Relaxed point defects in BaAl2O4 (P63)

Each is one defect in a periodic cell, named by the atoms that it adds and removes. Nearby atoms may have rearranged, and its site needn't be the most stable one. Unless it was free, the lattice is the bulk crystal's, which may come from another functional.

One interstitial B atom (Al32BBa16O64, charge +3), loosely relaxed in r2SCAN:
113
Lattice="10.4577 0 0 5.2289 9.0567 0 0 0 17.5781" pbc="T T T"
Ba 7.899 4.559 -0.001
Ba 10.303 8.96 0.003
O 2.428 1.888 0.095
O 7.592 0.782 0.226
O 10.513 5.644 0.196
O 9.599 2.057 1.543
Al 7.948 1.603 1.693
Al 5.377 6.1 1.681
Al 2.589 1.522 1.804
Al 10.662 6.032 1.896
O 7.3 8.922 2.033
O 6.914 2.909 2.141
O 4.551 7.599 2.136
O 4.289 1.688 2.212
O 4.536 4.624 2.175
O 12.317 6.529 2.192
O 9.71 7.448 2.245
O 7.032 6.087 2.292
Al 8.034 7.472 2.648
Al 5.246 3.086 2.661
Al 10.368 2.948 2.767
O 1.564 2.444 2.946
O 10.163 4.648 2.876
Al 13.464 7.594 2.883
O 7.966 0.486 3.24
Ba 13.015 4.542 4.333
Ba 5.753 8.899 4.283
B 8.408 1.11 4.422
O 9.324 2.188 4.367
O 5.276 3.023 4.422
O 8.009 7.568 4.429
Ba 5.032 0.188 4.501
O 13.705 7.185 4.54
Ba 7.681 4.743 4.581
O 8.055 0.543 5.65
O 10.786 4.504 5.923
Al 10.129 2.919 6.12
Al 13.062 7.641 6.076
Al 5.027 3.191 6.157
Al 7.896 7.653 6.211
O 11.362 7.381 6.303
O 11.244 1.659 6.465
O 3.316 3.086 6.538
O 5.655 4.77 6.51
O 3.278 0.19 6.562
O 6.197 7.573 6.583
O 8.74 6.275 6.791
O 5.887 1.851 6.868
O 8.574 3.03 6.868
Al 10.459 5.956 6.904
Al 7.572 1.647 7.12
Al 2.45 1.654 7.087
Al 5.219 6.279 7.246
O 14.015 6.85 7.257
O 7.856 0.84 8.607
O 10.726 5.65 8.608
O 2.429 1.644 8.833
Ba 5.063 0.066 8.893
Ba 5.238 8.999 8.949
Ba 2.744 4.578 8.98
Ba 7.85 4.734 8.979
O 5.532 6.113 8.957
Al 7.777 1.347 10.335
Al 10.484 5.916 10.356
O 6.762 2.764 10.511
O 9.37 7.261 10.54
Al 2.509 1.521 10.604
Al 5.254 6.051 10.696
O 9.434 1.617 10.809
O 4.198 1.615 11.045
O 9.667 4.517 11.022
O 12.104 6.103 10.956
O 7.086 9.001 11.022
O 4.493 4.511 11.072
O 14.682 7.416 11.065
O 12.235 9.021 11.077
O 12.023 2.849 11.231
Al 5.267 2.961 11.419
O 6.85 6.151 11.381
Al 10.295 2.966 11.528
Al 7.928 7.534 11.508
Al 12.99 7.5 11.511
O 5.558 2.9 13.155
Ba 13.012 4.486 13.209
O 8.355 7.615 13.207
Ba 15.626 9.049 13.173
Ba 5.362 0.051 13.276
O 9.996 2.858 13.263
Ba 7.879 4.602 13.3
O 12.892 7.413 13.25
Al 5.333 2.973 14.904
Al 7.966 7.594 14.919
Al 10.344 2.909 14.991
Al 13.09 7.447 14.978
O 6.236 7.374 15.109
O 0.993 1.587 15.269
O 3.624 2.913 15.318
O 11.128 4.454 15.319
O 6.077 4.472 15.415
O 3.65 6.073 15.374
O 13.852 8.976 15.363
O 6.162 1.563 15.545
O 3.305 0.029 15.639
O 8.809 6.21 15.608
O 11.5 7.313 15.704
Al 5.356 6.024 15.778
Al 2.609 1.616 15.913
O 8.839 2.692 15.889
Al 10.487 5.922 16.018
Al 7.8 1.285 16.08
Ba 0.114 0.009 17.409
Ba 2.744 4.643 17.453
O 5.443 6.144 17.527

One interstitial B atom (Al32BBa16O64, charge +1), loosely relaxed in r2SCAN:
113
Lattice="10.4577 0 0 5.2289 9.0567 0 0 0 17.5781" pbc="T T T"
O 5.573 6.096 0.036
Ba 10.258 8.89 0.009
O 2.436 1.742 0.109
Ba 2.688 4.499 0.061
O 7.33 1.503 0.16
B 6.399 2.496 0.58
Al 10.479 5.96 1.694
Al 2.51 1.519 1.843
Al 5.278 6.042 1.761
Al 7.893 1.276 1.889
O 9.558 1.572 1.992
O 6.762 2.692 1.988
O 14.708 7.436 2.028
O 9.661 4.484 2.145
O 9.482 7.346 2.077
O 7.087 8.975 2.126
O 4.452 4.56 2.234
O 12.113 6.058 2.265
O 4.166 1.584 2.397
O 6.859 6.146 2.504
O 12.373 8.948 2.531
O 12.054 2.825 2.557
Al 5.108 3.018 2.695
Al 10.324 2.981 2.728
Al 7.884 7.551 2.748
Al 13.134 7.372 2.77
O 9.893 2.878 4.418
O 5.426 3.051 4.402
Ba 5.24 8.993 4.384
Ba 5.233 0.031 4.536
Ba 2.59 4.454 4.51
O 13.406 7.148 4.47
O 8.094 7.755 4.464
Ba 7.799 4.633 4.582
Al 10.317 2.952 6.123
Al 5.256 3.02 6.157
Al 13.151 7.472 6.172
Al 7.868 7.616 6.195
O 8.559 0.03 6.394
O 0.956 1.612 6.371
O 6.143 7.402 6.391
O 3.559 2.902 6.548
O 11.104 4.491 6.459
O 11.427 7.38 6.52
O 6.125 1.595 6.652
O 5.972 4.512 6.694
O 8.767 6.194 6.699
O 3.288 0.02 6.894
O 8.781 2.848 6.958
O 3.586 6.211 7
Al 7.793 1.411 7.143
Al 2.54 1.595 7.111
Al 10.476 6.009 7.071
Al 5.327 6.065 7.17
Ba 10.437 0.014 8.747
O 7.708 1.032 8.84
O 2.269 1.87 8.817
O 10.59 5.97 8.824
Ba 7.919 4.553 8.896
Ba 13.043 4.578 8.893
O 5.729 6.224 8.855
Ba 10.439 8.986 8.854
Al 7.831 1.418 10.536
Al 2.522 1.568 10.526
Al 5.323 6.104 10.546
Al 10.498 6.025 10.584
O 9.545 1.644 10.806
O 4.252 1.651 10.846
O 7.099 9.024 10.806
O 6.903 2.871 10.898
O 4.529 4.563 10.852
O 14.727 7.463 10.864
O 9.52 7.415 10.972
O 9.738 4.539 11.09
O 12.142 6.167 11.154
O 7.13 0.019 11.319
O 1.652 2.835 11.379
Al 5.213 3.027 11.367
O 6.875 6.19 11.356
Al 7.873 7.623 11.506
Al 10.369 2.981 11.57
Al 13.143 7.536 11.59
Ba 0.048 0.005 13.119
O 5.163 3.045 13.119
Ba 5.236 0.074 13.182
Ba 2.719 4.545 13.248
Ba 7.769 4.475 13.201
O 7.969 7.993 13.211
O 9.951 2.796 13.267
O 13.444 7.441 13.312
Al 5.244 3.018 14.887
Al 7.85 7.627 14.901
Al 10.375 2.961 14.955
Al 13.153 7.538 15.028
O 6.236 1.608 15.193
O 11.179 4.502 15.205
O 0.961 1.606 15.309
O 5.987 4.546 15.295
O 8.822 6.215 15.307
O 6.149 7.4 15.251
O 11.42 7.449 15.294
O 3.579 2.888 15.394
Al 10.523 6.024 15.75
O 14.001 6.144 15.675
O 8.489 9.033 15.721
O 13.795 9.041 15.669
O 8.849 2.867 15.832
Al 7.784 1.502 15.932
Al 2.582 1.577 15.945
Al 5.277 6.021 15.885
Ba 7.956 4.848 17.495
O 10.558 5.984 17.512
Ba 5.39 8.972 17.507

One interstitial B atom (Al32BBa16O64, charge -1), loosely relaxed in r2SCAN:
113
Lattice="10.4577 0 0 5.2289 9.0567 0 0 0 17.5781" pbc="T T T"
O 7.668 1.174 0.118
O 5.596 6.068 0.135
Ba 2.807 4.425 0.187
Ba 7.818 4.419 0.169
O 4.881 2.52 0.574
Al 2.312 1.406 1.586
B 4.338 1.906 1.653
Al 10.493 5.989 1.684
Al 7.845 1.431 1.846
Al 5.372 6.132 1.873
O 6.941 8.882 2.022
O 9.578 1.576 2.079
O 12.175 6.138 2.131
O 9.577 7.418 2.148
O 14.756 7.485 2.137
O 9.77 4.524 2.279
O 7.163 2.963 2.398
O 4.609 4.676 2.452
O 1.644 2.729 2.583
O 6.974 6.171 2.58
O 12.429 9.048 2.62
Al 7.937 7.626 2.724
Al 10.366 2.967 2.778
Al 5.454 3.151 2.819
Al 13.134 7.443 2.781
Ba 5.242 9.053 4.327
Ba 2.69 4.381 4.432
O 8.094 8.021 4.434
Ba 5.314 0.143 4.487
O 10.018 2.895 4.498
Ba 7.878 4.58 4.543
O 13.318 7.096 4.486
O 5.44 3.174 4.58
Al 7.891 7.662 6.137
Al 10.369 2.953 6.205
Al 13.16 7.458 6.183
Al 5.281 3.044 6.299
O 8.571 0.021 6.382
O 6.179 7.37 6.351
O 0.974 1.594 6.481
O 3.573 2.908 6.647
O 11.149 4.489 6.583
O 8.805 6.221 6.566
O 11.456 7.406 6.621
O 6.135 1.594 6.747
O 6.007 4.494 6.912
O 3.283 0.002 6.994
O 8.823 2.8 7.036
Al 10.469 6.032 7.071
O 3.637 6.246 7.053
Al 7.81 1.367 7.189
Al 2.565 1.588 7.187
Al 5.378 6.089 7.224
Ba 0.007 0.006 8.748
O 10.443 6.016 8.832
O 7.694 0.909 8.872
O 2.315 1.873 8.893
Ba 7.914 4.532 8.924
Ba 13.013 4.583 8.875
O 5.816 6.318 8.903
Ba 10.41 8.969 8.881
Al 7.827 1.352 10.555
Al 2.507 1.558 10.601
Al 10.438 6.018 10.589
Al 5.339 6.099 10.569
O 9.544 1.624 10.728
O 4.567 4.534 10.826
O 14.697 7.426 10.842
O 7.09 9.007 10.844
O 6.887 2.799 10.902
O 4.225 1.63 10.976
O 9.699 4.523 11.074
O 12.111 6.127 11.054
O 9.504 7.41 11.062
O 12.055 2.821 11.414
Al 5.221 3.01 11.419
O 12.404 9.034 11.429
Al 10.305 2.957 11.55
O 6.845 6.199 11.458
Al 13.124 7.442 11.585
Al 7.853 7.628 11.599
Ba 15.64 8.991 13.141
O 9.778 2.756 13.195
O 5.196 3.056 13.181
Ba 5.215 0.047 13.264
Ba 2.653 4.438 13.299
Ba 7.724 4.482 13.339
O 13.42 7.155 13.281
O 7.95 8.036 13.293
Al 10.288 2.9 14.863
O 0.914 1.543 15.016
Al 5.164 2.96 14.966
Al 13.117 7.425 14.98
Al 7.799 7.624 14.988
O 11.067 4.453 15.094
O 6.09 7.349 15.249
O 6.146 1.561 15.326
O 8.736 6.173 15.306
O 11.383 7.328 15.267
O 13.742 9.023 15.321
O 3.476 2.818 15.379
O 5.906 4.455 15.469
O 8.775 2.824 15.743
Al 10.419 5.93 15.767
O 13.996 6.148 15.797
O 8.418 9.024 15.841
Al 2.404 1.541 15.922
Al 7.763 1.413 15.963
Al 5.281 5.996 15.994
O 1.787 1.847 17.535
O 10.435 5.888 17.513
Ba 10.51 8.838 17.499
Ba 15.525 8.983 17.525

One interstitial B atom (Al32BBa16O64, charge -3), loosely relaxed in r2SCAN:
113
Lattice="10.4577 0 0 5.2289 9.0567 0 0 0 17.5781" pbc="T T T"
O 7.592 0.76 0.005
O 5.826 6.202 0.02
O 2.192 1.871 0.082
Ba 12.669 4.641 0.141
Ba 8.203 4.685 0.198
Ba 10.44 8.528 0.338
Al 7.835 1.315 1.652
O 9.564 1.58 1.726
Al 5.351 6.012 1.693
Al 2.545 1.466 1.755
O 7.278 8.851 1.926
O 6.945 2.797 1.979
O 4.568 4.462 1.978
O 4.27 1.571 2.099
O 4.274 7.35 2.056
O 9.802 4.393 2.282
O 12.137 6.121 2.292
Al 5.286 2.943 2.515
O 6.877 6.104 2.56
O 9.583 7.189 2.56
O 12.426 9.024 2.593
O 1.595 2.584 2.709
Al 10.302 2.788 2.77
Al 13.151 7.44 2.813
Al 7.891 7.512 2.856
Al 10.573 5.779 3.102
O 9.526 2.368 4.298
O 5.307 2.96 4.296
Ba 2.86 4.444 4.317
Ba 7.807 4.509 4.473
O 13.407 7.203 4.523
Ba 15.564 8.932 4.466
Ba 5.237 0.066 4.569
O 7.833 7.868 4.56
B 10.769 5.067 5.263
Al 10.207 3.045 5.811
Al 5.227 3.145 6.06
O 11.995 5.524 6.21
Al 12.954 7.352 6.249
O 11.378 1.833 6.343
Al 7.807 7.832 6.302
O 8.443 0.002 6.393
O 5.906 4.727 6.379
O 3.571 3.125 6.602
O 6.113 7.646 6.649
O 6.093 1.789 6.67
O 3.28 0.313 6.751
O 11.281 7.826 6.775
O 8.785 2.811 6.913
Al 10.408 6.237 6.962
Al 7.734 1.409 7.107
Al 2.491 1.827 7.063
Al 5.383 6.167 7.227
O 8.672 6.646 7.208
O 14.148 6.534 7.282
Ba 10.31 0.111 8.617
O 10.627 5.776 8.743
Ba 5.01 0.032 8.759
O 7.594 1.069 8.837
O 2.266 2.009 8.796
Ba 8.079 4.506 8.785
Ba 13.089 4.739 8.776
O 5.845 5.895 8.885
Al 7.788 1.414 10.53
Al 2.472 1.624 10.488
Al 10.488 6.011 10.493
Al 5.361 6.075 10.542
O 14.716 7.439 10.621
O 7.11 9.04 10.648
O 9.505 1.711 10.7
O 4.19 1.702 10.879
O 6.861 2.852 10.943
O 9.502 7.404 10.896
O 4.512 4.598 10.995
O 9.714 4.569 11.121
O 12.117 6.176 11.088
O 7.268 0.004 11.439
O 12.036 2.791 11.447
Al 5.183 3.039 11.413
O 6.821 6.311 11.483
Al 13.217 7.456 11.515
Al 7.882 7.71 11.481
Al 10.299 2.989 11.571
Ba 5.264 9.044 13.047
Ba 5.282 0.099 13.223
O 9.806 2.719 13.235
O 5.161 2.996 13.167
Ba 7.705 4.464 13.228
O 13.724 7.117 13.165
O 7.982 8.273 13.153
Ba 2.692 4.453 13.255
Al 13.27 7.439 14.834
Al 7.858 7.695 14.818
Al 10.321 2.863 14.91
Al 5.225 2.985 14.936
O 8.826 6.234 14.915
O 11.526 7.287 14.917
O 8.616 0.002 15.134
O 11.11 4.424 15.063
O 6.163 7.349 15.091
O 1.002 1.556 15.173
O 6.215 1.608 15.288
O 3.566 2.858 15.427
O 5.973 4.489 15.37
Al 10.467 6.009 15.503
O 3.609 6.2 15.798
O 8.498 8.987 15.829
Al 7.798 1.328 15.947
O 8.866 2.74 15.892
Al 5.364 6.02 15.924
Al 2.567 1.544 15.981
O 10.432 6.03 17.23
Ba 5.264 8.987 17.482

One interstitial B atom (Al32BBa16O64, charge -2, atomic moments summing to 0.5 μB), loosely relaxed in r2SCAN:
113
Lattice="10.4577 0 0 5.2289 9.0567 0 0 0 17.5781" pbc="T T T"
O 7.597 0.748 0.003
O 5.812 6.21 0.038
O 2.195 1.89 0.082
Ba 12.688 4.651 0.101
Ba 8.199 4.687 0.167
Ba 10.433 8.554 0.291
Al 7.838 1.306 1.644
Al 2.549 1.472 1.749
O 9.57 1.542 1.724
Al 5.355 6.022 1.713
O 7.281 8.856 1.906
O 6.96 2.795 1.981
O 4.58 4.467 2.007
O 4.275 1.569 2.091
O 4.277 7.35 2.105
O 9.813 4.364 2.268
O 12.153 6.103 2.283
Al 5.297 2.935 2.499
O 6.876 6.125 2.595
O 9.59 7.194 2.562
O 12.41 9.027 2.592
O 1.605 2.58 2.732
Al 10.306 2.755 2.744
Al 13.133 7.446 2.809
Al 7.899 7.531 2.847
Al 10.569 5.774 3.028
O 9.543 2.326 4.277
O 5.308 2.934 4.286
Ba 2.907 4.462 4.287
Ba 5.147 8.904 4.412
Ba 5.234 0.089 4.528
Ba 7.793 4.466 4.452
O 13.342 7.218 4.532
O 7.861 7.966 4.539
B 10.776 4.96 5.205
Al 10.164 2.962 5.813
Al 5.213 3.112 6.05
O 11.799 5.439 6.192
Al 13.002 7.459 6.249
Al 7.816 7.792 6.272
O 8.498 0.046 6.407
O 11.358 1.796 6.373
O 5.873 4.696 6.355
O 3.547 3.07 6.561
O 6.125 7.587 6.629
O 6.09 1.767 6.675
O 11.326 7.831 6.804
O 3.25 0.233 6.883
O 8.754 2.848 6.91
O 8.728 6.464 6.928
Al 7.739 1.429 7.121
Al 2.48 1.788 7.088
Al 10.474 6.29 7.068
Al 5.349 6.133 7.197
O 14.1 6.469 7.205
Ba 10.351 0.113 8.636
Ba 5.06 0.125 8.834
O 7.619 1.091 8.843
O 2.274 2.04 8.816
Ba 8.04 4.5 8.826
Ba 13.107 4.726 8.844
O 10.595 5.81 8.776
O 5.793 5.877 8.864
Al 7.806 1.426 10.542
Al 2.466 1.647 10.512
Al 10.476 6.036 10.531
Al 5.352 6.081 10.536
O 14.708 7.443 10.606
O 1.874 0.007 10.66
O 9.518 1.728 10.706
O 4.183 1.72 10.904
O 6.857 2.861 10.922
O 9.499 7.441 10.888
O 4.508 4.605 11
O 9.699 4.59 11.132
O 12.116 6.188 11.083
O 7.257 0.014 11.427
O 12.036 2.832 11.448
Al 5.189 3.052 11.43
O 6.838 6.311 11.432
Al 13.215 7.469 11.515
Al 7.877 7.726 11.482
Al 10.298 3.012 11.585
Ba 0.033 0.004 13.069
Ba 5.281 0.106 13.248
O 9.801 2.739 13.244
O 5.19 3.015 13.181
Ba 7.705 4.489 13.244
O 13.72 7.131 13.161
O 7.978 8.258 13.157
Ba 2.699 4.466 13.28
Al 13.272 7.447 14.833
Al 7.858 7.698 14.828
Al 10.319 2.872 14.92
O 8.827 6.238 14.939
O 11.528 7.293 14.927
Al 5.235 2.992 14.952
O 8.618 0.009 15.131
O 11.115 4.429 15.081
O 6.165 7.349 15.102
O 1.002 1.565 15.175
O 6.203 1.602 15.315
O 3.569 2.872 15.427
O 5.991 4.488 15.404
Al 10.471 6.015 15.516
O 3.614 6.2 15.786
O 8.498 9 15.823
Al 7.799 1.33 15.949
O 8.863 2.744 15.897
Al 5.366 6.022 15.935
Al 2.568 1.557 15.979
O 10.436 6.04 17.244
Ba 5.271 8.988 17.462

One interstitial B atom (Al32BBa16O64, atomic moments summing to 0.6 μB), loosely relaxed in r2SCAN:
113
Lattice="10.4577 0 0 5.2289 9.0567 0 0 0 17.5781" pbc="T T T"
O 7.677 1.18 0.107
Ba 2.658 4.526 0.101
Ba 7.84 4.452 0.119
O 5.582 6.042 0.14
O 4.881 2.464 0.316
B 4.326 2.071 1.394
Al 2.252 1.557 1.63
Al 10.474 6.019 1.698
Al 7.85 1.447 1.829
Al 5.35 6.143 1.869
O 9.578 1.626 2.073
O 12.156 6.173 2.139
O 9.56 7.464 2.088
O 14.746 7.509 2.126
O 7.045 9.007 2.081
O 9.717 4.579 2.309
O 7.098 2.954 2.382
O 4.605 4.685 2.489
O 7.174 0.023 2.595
O 12.065 2.844 2.622
O 6.941 6.244 2.586
Al 7.951 7.666 2.739
Al 10.32 3.023 2.811
Al 5.425 3.177 2.822
Al 13.122 7.48 2.771
Ba 0.008 0.014 4.359
O 5.223 2.884 4.51
O 9.951 2.912 4.517
Ba 2.66 4.444 4.516
O 13.264 7.171 4.485
O 8.146 7.98 4.455
Ba 5.379 0.012 4.584
Ba 7.871 4.639 4.561
Al 10.363 2.959 6.215
Al 13.172 7.464 6.204
Al 7.899 7.668 6.163
Al 5.248 2.994 6.258
O 8.587 0.02 6.414
O 0.996 1.61 6.435
O 6.183 7.387 6.364
O 11.152 4.497 6.566
O 8.809 6.223 6.596
O 11.466 7.402 6.646
O 6.158 1.596 6.748
O 3.575 2.937 6.736
O 6.014 4.5 6.673
O 3.304 0.015 6.997
O 3.637 6.199 6.986
O 8.844 2.795 7.081
Al 10.474 6.024 7.099
Al 7.825 1.37 7.219
Al 2.56 1.591 7.202
Al 5.38 6.055 7.162
Ba 5.241 9.04 8.774
O 7.703 0.901 8.892
O 2.256 1.844 8.903
Ba 7.92 4.516 8.934
Ba 13.03 4.566 8.902
O 10.457 5.996 8.85
O 5.773 6.192 8.86
Ba 10.42 8.965 8.922
Al 7.837 1.342 10.576
Al 2.5 1.544 10.608
Al 10.446 6.003 10.607
Al 5.336 6.064 10.551
O 9.552 1.602 10.768
O 14.702 7.404 10.806
O 6.891 2.788 10.917
O 4.553 4.516 10.859
O 7.095 8.991 10.873
O 4.225 1.617 10.962
O 9.693 4.508 11.075
O 12.117 6.11 11.08
O 9.515 7.4 11.078
O 12.064 2.813 11.426
Al 5.221 2.992 11.424
O 6.854 6.18 11.419
O 12.404 9.018 11.433
Al 10.317 2.951 11.562
Al 13.139 7.432 11.576
Al 7.861 7.604 11.608
Ba 5.202 8.994 13.132
Ba 5.218 0.048 13.242
O 9.814 2.777 13.218
O 5.194 3.031 13.186
Ba 2.667 4.424 13.276
Ba 7.722 4.466 13.319
O 13.463 7.154 13.27
O 7.96 7.987 13.313
Al 10.314 2.891 14.884
Al 5.168 2.944 14.972
Al 13.138 7.427 14.958
Al 7.809 7.61 15.016
O 0.909 1.511 15.066
O 11.121 4.425 15.162
O 6.159 1.544 15.316
O 6.099 7.343 15.28
O 11.403 7.306 15.261
O 13.754 9.02 15.33
O 3.474 2.813 15.371
O 8.747 6.157 15.354
O 5.918 4.444 15.461
O 8.791 2.831 15.75
Al 10.436 5.911 15.765
O 14.004 6.15 15.788
Al 2.419 1.541 15.941
O 8.416 9.012 15.888
Al 7.779 1.421 15.95
Al 5.285 5.978 15.994
O 10.495 5.865 17.521
Ba 10.591 8.767 17.453
Ba 15.555 8.994 17.5
O 1.798 1.899 17.556

One interstitial B atom (Al32BBa16O64, charge +2, atomic moments summing to 0.6 μB), loosely relaxed in r2SCAN:
113
Lattice="10.4577 0 0 5.2289 9.0567 0 0 0 17.5781" pbc="T T T"
O 7.857 0.916 0.026
O 2.098 1.789 0.024
Ba 7.933 4.611 0.015
Ba 12.957 4.562 0.013
O 10.461 6.038 0.036
O 5.728 6.35 0.025
Ba 10.485 8.939 0.011
Al 7.873 1.357 1.692
Al 2.469 1.56 1.691
Al 5.346 6.141 1.693
Al 10.459 6.038 1.795
O 9.753 1.309 2.027
O 4.2 1.63 1.976
O 6.948 2.823 1.977
O 4.541 4.607 1.977
O 14.905 7.792 2.033
O 6.717 9.014 2.029
O 9.831 4.435 2.241
O 12.161 6.296 2.242
O 9.385 7.384 2.24
B 0 0.002 2.386
Al 5.229 3.02 2.469
O 7.173 0.071 2.606
O 1.703 2.811 2.603
O 6.812 6.178 2.603
Al 10.45 2.901 2.816
Al 7.747 7.614 2.818
Al 13.177 7.6 2.819
O 5.229 3.019 4.219
Ba 5.164 0.087 4.476
O 10.032 2.723 4.483
Ba 7.802 4.428 4.473
Ba 2.727 4.54 4.475
O 13.533 7.329 4.488
O 7.801 8.062 4.486
Ba 5.228 9.055 5.076
Al 5.231 3.018 5.988
Al 10.382 3.014 6.198
Al 13.114 7.483 6.206
Al 7.878 7.616 6.202
O 11.181 4.545 6.37
O 8.805 6.159 6.376
O 11.389 7.411 6.387
O 6.17 1.63 6.453
O 3.561 2.9 6.461
O 5.964 4.525 6.455
O 11.411 1.716 6.769
O 6.241 7.374 6.775
O 13.725 9.022 6.78
O 3.333 0.014 6.889
O 8.782 2.879 6.887
Al 10.458 6.035 6.939
O 3.577 6.162 6.886
Al 7.743 1.495 7.189
Al 2.652 1.606 7.189
Al 5.296 5.956 7.188
O 10.457 6.024 8.681
Ba 0.005 0.004 8.902
Ba 5.182 0.008 8.888
O 7.494 1.461 8.904
O 2.731 1.837 8.905
Ba 7.862 4.484 8.89
Ba 2.645 4.567 8.888
O 5.451 5.763 8.904
Al 10.456 6.036 10.433
Al 7.784 1.493 10.62
Al 2.625 1.572 10.622
Al 5.274 5.998 10.618
O 9.519 1.644 10.839
O 14.733 7.425 10.837
O 7.118 9.051 10.845
O 9.702 4.544 10.923
O 12.128 6.136 10.913
O 9.537 7.44 10.905
O 4.299 1.606 11.148
O 4.465 4.534 11.149
O 6.919 2.924 11.15
O 12.084 2.844 11.292
O 6.875 6.228 11.287
O 12.41 9.047 11.285
Al 10.351 3.037 11.504
Al 13.109 7.449 11.498
Al 7.911 7.63 11.499
Al 5.228 3.022 11.596
Ba 0.001 0.001 13.011
Ba 5.307 0.051 13.249
O 9.989 3.022 13.213
Ba 2.617 4.436 13.249
Ba 7.762 4.576 13.248
O 13.299 7.146 13.207
O 8.088 7.939 13.209
O 5.228 3.022 13.338
Al 10.369 3.003 14.906
Al 13.131 7.479 14.902
Al 7.877 7.631 14.903
O 8.543 0.052 15.082
O 1.005 1.634 15.08
Al 5.23 3.02 15.069
O 6.145 7.372 15.081
O 11.162 4.505 15.364
O 8.78 6.194 15.369
O 11.434 7.413 15.363
O 6.125 1.607 15.556
O 3.56 2.952 15.56
O 6.008 4.5 15.561
O 8.854 2.806 15.774
Al 10.459 6.038 15.843
O 14.06 6.259 15.762
O 8.468 9.045 15.764
Al 7.81 1.407 15.916
Al 2.545 1.59 15.913
Al 5.335 6.06 15.913
Ba 10.459 0.004 17.018

One interstitial C atom (Al32Ba16CO64, charge +2), loosely relaxed in r2SCAN:
113
Lattice="10.4577 0 0 5.2289 9.0567 0 0 0 17.5781" pbc="T T T"
Ba 13.067 4.523 0.03
O 5.589 6.11 0.001
Ba 10.264 8.863 0.002
O 2.381 1.781 0.106
O 7.358 1.589 0.22
C 6.538 2.534 0.623
Al 5.285 6.044 1.722
Al 10.474 5.959 1.702
Al 2.518 1.52 1.828
Al 7.965 1.212 1.968
O 9.601 1.56 1.974
O 6.757 2.644 1.962
O 14.704 7.43 2
O 4.478 4.534 2.132
O 9.681 4.457 2.109
O 9.494 7.341 2.124
O 7.118 8.973 2.13
O 4.22 1.581 2.264
O 12.116 6.041 2.254
O 6.865 6.129 2.472
O 12.357 8.921 2.523
O 1.633 2.81 2.607
Al 5.056 3.025 2.711
Al 10.356 2.975 2.732
Al 13.141 7.345 2.764
Al 7.88 7.536 2.76
O 9.861 2.856 4.4
O 5.41 3.039 4.385
Ba 5.278 8.978 4.418
O 13.432 7.149 4.459
O 8.048 7.713 4.486
Ba 5.198 0.006 4.562
Ba 13.03 4.479 4.565
Ba 7.824 4.675 4.635
Al 10.302 2.955 6.107
Al 5.257 3.026 6.152
Al 13.155 7.485 6.16
Al 7.86 7.627 6.233
O 8.561 0.044 6.372
O 0.957 1.632 6.359
O 11.071 4.507 6.415
O 6.139 7.428 6.465
O 11.427 7.388 6.488
O 6.124 1.598 6.627
O 3.563 2.924 6.556
O 5.975 4.531 6.645
O 8.771 6.223 6.752
O 3.298 0.05 6.867
O 8.761 2.874 6.926
O 14.032 6.212 6.983
Al 7.793 1.426 7.122
Al 2.537 1.616 7.111
Al 10.489 6.021 7.078
Al 5.313 6.059 7.179
Ba 10.428 0.014 8.756
O 7.72 1.069 8.821
O 2.256 1.882 8.814
O 10.66 5.977 8.825
Ba 7.924 4.554 8.9
Ba 13.086 4.591 8.925
O 5.667 6.137 8.878
Ba 10.449 9.002 8.852
Al 7.826 1.432 10.521
Al 2.517 1.576 10.52
Al 10.516 6.033 10.582
Al 5.317 6.096 10.581
O 9.538 1.647 10.818
O 4.247 1.66 10.835
O 7.096 9.03 10.799
O 6.898 2.883 10.894
O 9.528 7.424 10.948
O 14.728 7.467 10.879
O 4.52 4.571 10.959
O 9.736 4.55 11.073
O 12.144 6.171 11.205
O 7.11 0.02 11.268
O 1.646 2.832 11.391
Al 5.215 3.014 11.386
O 6.879 6.213 11.364
Al 7.889 7.639 11.496
Al 10.363 2.994 11.564
Al 13.142 7.557 11.595
Ba 0.077 0.018 13.064
O 5.203 2.961 13.142
Ba 5.267 0.051 13.16
Ba 2.708 4.541 13.238
Ba 7.757 4.486 13.174
O 8.009 8.029 13.203
O 9.942 2.832 13.266
O 13.43 7.549 13.324
Al 5.227 2.986 14.892
Al 7.842 7.622 14.878
Al 10.368 2.961 14.952
Al 13.149 7.535 15.037
O 6.136 7.357 15.178
O 0.942 1.594 15.288
O 6.174 1.576 15.336
O 5.986 4.491 15.342
O 11.174 4.49 15.258
O 8.815 6.207 15.282
O 11.414 7.44 15.287
O 3.572 2.869 15.416
O 3.538 6.117 15.63
Al 10.51 6.027 15.741
O 8.832 2.855 15.828
O 8.423 8.998 15.792
O 13.751 9.009 15.791
Al 7.787 1.493 15.896
Al 2.552 1.57 15.949
Al 5.27 5.996 15.853
Ba 7.968 4.888 17.461
O 10.519 6.038 17.513
Ba 5.443 8.939 17.478
